Relaxed structures: P4/mcc NbTe4(100) on P4/mcc TaTe4(100)

1 cell of NbTe4(100) on 1 of TaTe4(100), with [010] along [010]; the film is strained by +0.0% and −0.4% in the plane and +0.2% along its normal. The learned potential PET-MAD placed the film on the substrate, for up to three pairs of terminations. DFT then relaxed up to 6 Å on each side of the interface, with the rest of the substrate held and the rest of the film rigid, and the same atoms of each slab alone.

The slab of P4/mcc TaTe4(100) alone (4 Ta and 16 Te atoms), relaxed in r2SCAN+rVV10:
20
Lattice="6.5517 0 0 0 6.8657 0 0 0 24" pbc="T T F"
Te 5.924 0.004 6.655
Te 0.626 3.436 6.657
Te 2.085 0.003 7.767
Te 4.463 3.438 7.764
Ta 6.55 1.724 8.861
Ta 6.549 5.157 8.859
Te 4.398 0.005 9.736
Te 2.152 3.44 9.732
Te 1.024 0.003 10.96
Te 5.524 3.436 10.963
Te 0.967 3.431 13.136
Te 5.585 6.864 13.136
Te 4.402 3.43 14.345
Te 2.149 6.864 14.345
Ta 0 1.714 15.254
Ta 0 5.146 15.254
Te 2.097 3.43 16.31
Te 4.454 6.863 16.31
Te 5.927 3.43 17.458
Te 0.625 6.863 17.458

The strained slab of P4/mcc NbTe4(100) alone (4 Nb and 16 Te atoms), relaxed in r2SCAN+rVV10:
20
Lattice="6.5517 0 0 0 6.8657 0 0 0 24" pbc="T T F"
Te 0.647 3.417 6.599
Te 5.913 6.851 6.599
Te 4.472 3.419 7.701
Te 2.088 6.853 7.701
Nb 0.004 1.702 8.798
Nb 0.004 5.134 8.798
Te 2.172 3.418 9.685
Te 4.387 6.852 9.683
Te 5.576 3.419 10.919
Te 0.983 6.852 10.919
Te 1.035 3.419 13.044
Te 5.523 6.849 13.044
Te 4.405 3.419 14.287
Te 2.156 6.853 14.29
Nb 0.003 1.707 15.153
Nb 0.004 5.14 15.156
Te 2.069 3.416 16.285
Te 4.488 6.856 16.286
Te 5.917 3.414 17.37
Te 0.638 6.857 17.369
